Relaxed crystal structures

Fe4Ni (I4/m), relaxed in OFR2:
{"group": "I4/m", "cell": {"a": 6.314, "c": 2.825}, "sites": [["Fe", "8h", 0.1986, 0.3984, 0], ["Ni", "2a", 0, 0, 0]]}
